Relaxed crystal structures

Sc4Hf12ON15 (Im-3m), no spin, relaxed in r2SCAN:
{"group": "Im-3m", "cell": {"a": 9.032}, "sites": [["O", "2a", 0, 0, 0], ["N", "6b", 0, 0.5, 0.5], ["N", "24h", 0, 0.2483, 0.2483], ["Hf", "12e", 0.26, 0, 0], ["Hf", "12d", 0.25, 0, 0.5], ["Sc", "8c", 0.25, 0.25, 0.25]]}

Sc4Hf12N15F (Im-3m), no spin, relaxed in r2SCAN:
{"group": "Im-3m", "cell": {"a": 9.065}, "sites": [["F", "2a", 0, 0, 0], ["N", "6b", 0, 0.5, 0.5], ["N", "24h", 0, 0.2471, 0.2471], ["Hf", "12e", 0.2692, 0, 0], ["Hf", "12d", 0.25, 0, 0.5], ["Sc", "8c", 0.25, 0.25, 0.25]]}
